Relaxed structures from a DFT study of the aqueous equilibrium [Cu(C2O4)(H2O)4] + C2O4²⁻ ⇌ [Cu(C2O4)2(H2O)]²⁻ + 3 H2O; ligand, in any protonation state: oxalate

They can include metastable forms and fragments. Learned potentials proposed many of the starting structures.

A dissolved species (4 C, 1 Cu and 8 O atoms, charge -2, doublet), relaxed in B3LYP-D4 in a continuum of water:
13
pbc="F F F"
Cu -0.001 0 0.001
O -1.666 3.499 -0.714
C -1.018 2.509 -0.375
O -1.247 1.302 -0.757
C 0.196 2.659 0.602
O 0.791 1.555 0.884
O 0.509 3.769 1.034
O -0.508 -3.769 -1.035
C -0.196 -2.66 -0.602
O -0.794 -1.556 -0.881
C 1.019 -2.509 0.373
O 1.245 -1.302 0.758
O 1.669 -3.498 0.71

A dissolved species (4 C, 1 Cu, 4 H and 10 O atoms, charge -2, doublet), relaxed in B3LYP-D4 in a continuum of water:
19
pbc="F F F"
Cu -0.253 -0.79 -0.099
O 0.977 2.807 1.218
C 1.395 2.061 2.149
O 1.78 2.407 3.286
C 1.429 0.569 1.766
O 0.283 0.009 1.641
O 2.527 0.031 1.514
O -2.165 -0.522 0.305
C -2.948 -0.95 -0.618
O -4.178 -0.876 -0.603
C -2.217 -1.612 -1.832
O -0.936 -1.636 -1.733
O -2.866 -2.058 -2.779
O 1.589 -1.586 -0.368
O 0.146 1.348 -0.991
H 0.859 1.377 -1.647
H 1.96 -1.403 -1.247
H 0.451 1.934 -0.252
H 2.164 -1.109 0.292

A dissolved species (4 C, 1 Cu, 2 H and 9 O atoms, charge -2, doublet), relaxed in B3LYP-D4 in a continuum of water:
16
pbc="F F F"
Cu 0.086 -0.27 0.143
O -0.736 -1.201 -1.395
C 0.114 -1.569 -2.283
O -0.159 -2.141 -3.341
C 1.606 -1.237 -1.937
O 1.775 -0.648 -0.81
O 2.503 -1.543 -2.726
O 0.939 0.382 1.803
C 0.106 0.606 2.752
O 0.394 1.042 3.869
C -1.386 0.277 2.402
O -1.57 -0.175 1.216
O -2.269 0.458 3.244
O -0.147 1.893 -0.774
H -0.296 1.828 -1.731
H -0.96 2.296 -0.431

A dissolved species (4 C, 1 Cu, 2 H and 9 O atoms, charge -2, doublet), relaxed in B3LYP-D4 in a continuum of water:
16
pbc="F F F"
Cu 0.273 0.139 -0.097
O 1.277 0.219 1.6
C 2.166 -0.7 1.713
O 2.899 -0.87 2.69
C 2.282 -1.651 0.473
O 1.476 -1.38 -0.487
O 3.106 -2.569 0.479
O -0.697 1.84 0.175
C -1.401 2.193 -0.837
O -2.116 3.196 -0.896
C -1.301 1.231 -2.07
O -0.523 0.225 -1.903
O -1.945 1.476 -3.093
O -1.451 -1.217 0.792
H -1.991 -0.682 1.394
H -2.056 -1.448 0.069

A dissolved species (4 C, 1 Cu, 4 H and 10 O atoms, charge -2, doublet), relaxed in B3LYP-D4 in a continuum of water:
19
pbc="F F F"
Cu 0.107 -0.336 -0.634
O 2.592 -3.407 -0.337
C 1.695 -2.581 -0.519
O 1.776 -1.326 -0.264
C 0.319 -3.036 -1.11
O -0.54 -2.092 -1.247
O 0.133 -4.219 -1.403
O -0.031 3.324 2.097
C -0.309 2.712 1.049
O -1.442 2.215 0.759
C 0.837 2.549 0.005
O 1.035 1.398 -0.518
O 1.525 3.548 -0.257
O -0.804 -0.527 1.53
O -1.565 0.605 -1.254
H -1.227 0.347 1.615
H -1.645 1.313 -0.533
H -0.103 -0.527 2.201
H -2.352 0.042 -1.18

A dissolved species (4 C, 1 Cu, 4 H and 10 O atoms, charge -2, doublet), relaxed in B3LYP-D4 in a continuum of water:
19
pbc="F F F"
Cu 0.104 -0.257 -0.63
O 2.586 -3.348 -0.449
C 1.684 -2.518 -0.576
O 1.803 -1.254 -0.395
C 0.249 -2.981 -0.995
O -0.612 -2.032 -1.082
O 0.021 -4.173 -1.212
O -0.417 2.451 2.149
C -0.527 2.595 0.908
O -1.602 2.746 0.261
C 0.774 2.554 0.08
O 1.054 1.464 -0.538
O 1.486 3.57 0.046
O -0.543 -0.42 1.62
O -1.588 0.616 -1.324
H -0.461 0.445 2.068
H -1.738 1.47 -0.829
H 0.101 -0.994 2.063
H -2.373 0.066 -1.167

A dissolved species (4 C, 1 Cu, 4 H and 10 O atoms, charge -2, doublet), relaxed in B3LYP-D4 in a continuum of water:
19
pbc="F F F"
Cu -0.063 -0.482 0.419
O 0.03 -4.437 0.33
C -0.162 -3.228 0.472
O 0.62 -2.297 0.06
C -1.446 -2.72 1.208
O -1.538 -1.441 1.294
O -2.266 -3.525 1.651
O 1.185 3.098 0.723
C 1.933 2.782 -0.252
O 2.906 3.428 -0.689
C 1.532 1.463 -0.949
O 1.597 0.411 -0.217
O 1.111 1.501 -2.118
O -0.617 1.263 1.285
O -1.081 -0.178 -1.655
H -1.497 1.574 1.02
H 0.031 2.015 1.085
H -1.874 0.376 -1.598
H -0.4 0.396 -2.069

A dissolved species (4 C, 1 Cu, 4 H and 10 O atoms, charge -2, doublet), relaxed in B3LYP-D4 in a continuum of water:
19
pbc="F F F"
Cu 0.049 -0.523 -0.249
O 1.016 -4.285 0.512
C 0.798 -3.146 0.097
O 0.156 -2.233 0.731
C 1.318 -2.711 -1.313
O 1.024 -1.504 -1.64
O 1.952 -3.504 -2.011
O -1.211 0.287 1.058
C -1.111 1.52 1.399
O -0.191 2.004 2.082
C -2.193 2.457 0.817
O -2.952 3.065 1.598
O -2.187 2.529 -0.45
O -0.32 1.012 -1.522
O 1.836 0.509 0.831
H -1.073 1.603 -1.192
H -0.564 0.712 -2.411
H 1.33 1.107 1.424
H 2.322 1.101 0.237

A dissolved species (4 C, 1 Cu, 4 H and 10 O atoms, charge -2, doublet), relaxed in B3LYP-D4 in a continuum of water:
19
pbc="F F F"
Cu -0.116 -0.019 0.175
O 0.009 1.232 -1.422
C -1.002 2.007 -1.522
O -1.176 2.86 -2.401
C -2.088 1.818 -0.408
O -1.824 0.904 0.453
O -3.101 2.523 -0.408
O 1.616 -0.883 -0.151
C 1.632 -2.014 -0.754
O 2.661 -2.648 -1.02
C 0.23 -2.603 -1.167
O -0.773 -1.893 -0.868
O 0.214 -3.706 -1.747
O 1.012 1.649 1.584
O -0.362 -1.014 2.041
H 0.974 2.493 1.108
H 1.957 1.437 1.621
H 0.276 -1.741 2.125
H -0.138 -0.402 2.761

A dissolved species (4 C, 1 Cu, 4 H and 10 O atoms, charge -2, doublet), relaxed in B3LYP-D4 in a continuum of water:
19
pbc="F F F"
Cu -0.555 -0.046 -0.147
O 2.867 -0.118 -1.775
C 3.081 0.922 -1.079
O 4.022 1.729 -1.211
C 2.048 1.147 0.046
O 0.844 1.355 -0.349
O 2.406 1.044 1.232
O -1.967 1.261 0.287
C -3.141 0.745 0.343
O -4.176 1.351 0.623
C -3.193 -0.785 0.018
O -2.052 -1.309 -0.256
O -4.267 -1.387 0.035
O 0.143 -0.412 2.046
O 0.709 -1.396 -0.976
H 1.536 -0.957 -1.36
H 0.985 0.094 2.023
H 0.301 -1.906 -1.693
H 0.408 -1.333 2.193

A dissolved species with 12 outer waters (4 C, 1 Cu, 26 H and 21 O atoms, charge -2, doublet), relaxed in B3LYP-D4 in a continuum of water:
52
pbc="F F F"
Cu 1.101 0.205 0.104
O 2.104 0.236 1.81
C 2.681 -0.872 2.095
O 3.308 -1.098 3.133
C 2.536 -1.978 1.002
O 1.884 -1.616 -0.04
O 3.034 -3.092 1.192
O 0.745 2.162 0.058
C 0.04 2.523 -0.947
O -0.452 3.643 -1.117
C -0.208 1.402 -2.004
O 0.352 0.284 -1.74
O -0.918 1.643 -2.989
O -0.829 -0.403 1.088
H -1.239 0.37 1.545
H -1.518 -0.779 0.486
O -2.243 -0.489 -4.257
H -1.731 0.277 -3.914
H -1.768 -1.254 -3.869
O -3.446 2.626 -1.989
H -2.559 2.471 -2.372
H -3.265 2.92 -1.083
O -0.713 -2.138 -2.57
H -0.295 -1.28 -2.331
H 0.026 -2.784 -2.491
O 4.808 -3.285 3.963
H 4.719 -4.009 3.325
H 4.249 -2.566 3.592
O 1.074 4.104 2.062
H 0.154 4.43 2.04
H 1.082 3.459 1.32
O -1.693 4.267 1.307
H -2.459 4.856 1.233
H -1.33 4.179 0.398
O -4.182 -0.071 -2.263
H -3.596 -0.265 -3.031
H -4.009 0.88 -2.082
O 1.677 -3.443 -2.147
H 1.85 -4.271 -1.649
H 1.814 -2.753 -1.46
O -1.714 1.741 2.573
H -0.857 1.782 3.058
H -1.77 2.604 2.106
O 2.36 -5.375 -0.231
H 2.643 -4.582 0.283
H 3.179 -5.864 -0.407
O 0.84 1.879 3.727
H 1.321 1.247 3.152
H 0.987 2.743 3.278
O -2.606 -1.646 -0.587
H -1.961 -1.962 -1.26
H -3.209 -1.057 -1.101

A dissolved species with 12 outer waters (4 C, 1 Cu, 26 H and 21 O atoms, charge -2, doublet), relaxed in B3LYP-D4 in a continuum of water:
52
pbc="F F F"
Cu 0.74 1.098 -0.668
O 1.817 1.058 1.003
C 2.696 0.122 1.011
O 3.395 -0.196 1.975
C 2.828 -0.645 -0.342
O 2.076 -0.212 -1.275
O 3.61 -1.599 -0.449
O -0.37 2.716 -0.335
C -1.178 2.981 -1.295
O -2.022 3.881 -1.284
C -1.036 2.047 -2.541
O -0.078 1.201 -2.458
O -1.817 2.152 -3.491
O -0.845 -0.354 0.132
H -1.243 -0.028 0.985
H -1.617 -0.457 -0.481
O 1.376 -3.21 -1.881
H 2.262 -2.83 -1.746
H 0.95 -3.094 -0.999
O -2.446 -0.577 -4.102
H -1.565 -1.01 -4.025
H -2.236 0.38 -4.092
O -3.061 -0.63 -1.427
H -3.526 -1.454 -1.22
H -2.892 -0.665 -2.403
O -1.138 3.171 2.317
H -0.326 2.888 2.801
H -0.877 3.126 1.371
O -0.059 -0.379 4.267
H -0.273 -0.673 5.165
H 0.504 -1.095 3.867
O 0.193 -1.366 -3.677
H 0.236 -0.492 -3.242
H 0.566 -2.003 -3.025
O 0.271 -2.732 0.625
H -0.18 -1.86 0.445
H -0.447 -3.357 0.807
O -1.953 0.5 2.44
H -1.777 1.47 2.421
H -1.345 0.157 3.134
O 1.517 -2.223 3.06
H 2.301 -1.69 2.833
H 1.101 -2.426 2.188
O -3.761 4.824 -3.23
H -3.726 4.25 -4.009
H -3.123 4.417 -2.601
O 1.114 2.058 3.509
H 0.726 1.243 3.898
H 1.451 1.752 2.638
O 4.561 -3.346 1.492
H 4.213 -2.686 0.851
H 4.413 -4.202 1.063
